Crystal record: Sc4Ag4Al3In (Imm2)

This crystal was derived from ScAgGa (Imm2; itself a constructed crystal) by replacing Ga by In, then replacing 75% of the In by Al in an ordered pattern.

Our DFT code relaxed the cell in r2SCAN, with our DFT code's soft PAW datasets, plane waves to 500 eV, Gaussian smearing of 0.1 eV. A copy was also relaxed with the hybrid HSE06 (our DFT code), PBEsol (our DFT code) and the machine-learned potential PET-OMat-S.

Computing times, on virtual CPUs of a shared AMD EPYC server
Method | k-points | One run
r2SCAN (our DFT code) | 7×4×4 | 2 min on 1 CPU
PBEsol (our DFT code) | 7×4×4 | 77 s on 1 CPU
OFR2 (VASP) | 7×4×4 | not given
r2SCAN+SOC (our DFT code) | 7×4×4 | 2.5 min on 2 CPUs
HISS (our DFT code) | 7×4×4 | 2 min on 6 CPUs
HSE06 (our DFT code) | 7×4×4 | 1.9 min on 6 CPUs
PET-OMat-S | n/a | under 1 s on 1 CPU
One run is the wall time to compute the 12-atom cell from scratch, at fixed geometry with those k-points, plus any analysis of its bands, orbitals and charges, which differs between methods.

HSE06 tends to make a metal's bands too wide and its moments too large, so a GGA is often nearer to measurement. The density of states is a broadened average over interpolated bands, and can be 20% or more from the value at the Fermi level itself. The k-mesh alone can make changes of about 3% in the density of states, so its trend here is hardly resolved.

Orthorhombic, Imm2 (No. 44), with a = 4.563 Å, b = 12.837 Å, c = 7.912 Å
Sc 4d (0, 0.1268, 0.016), 4d (0, 0.3741, 0.026)
Al 2a (0, 0, 0.691), 4d (0, 0.2468, 0.688)
In 2b (1/2, 0, 0.187)
Ag 2b (0, 1/2, 0.344), 4d (0, 0.2477, 0.355), 2a (0, 0, 0.368)

Property | r2SCAN | HSE06 | PBEsol | PET-OMat-S
Formation energy (eV/atom) | −0.399 | −0.398 | −0.400 | −0.374
Volume per atom (Å³) | 19.31 | 19.52 | 18.79 | 19.60
Bulk modulus (GPa) | n/a | n/a | 90 | 78
Density of states within 0.4 eV of E_F (states/eV per atom) | 0.63 | 0.51 | 0.68 | n/a
Shear modulus (GPa) | n/a | n/a | 50 | 41
Debye temperature from elasticity (K) | n/a | n/a | 361 | 328

It has no band gap in r2SCAN, and the states at the Fermi level are mainly Sc d. It has none in HISS or HSE06 either.

At 0 K, r2SCAN finds no imaginary vibration at the zone centre, though HSE06 finds it unstable, with imaginary vibration at the zone centre (down to 95i cm⁻¹). Its r2SCAN energy of mixing from ScAgIn and ScAgAl in the P-6m2 structure is +3 meV/atom.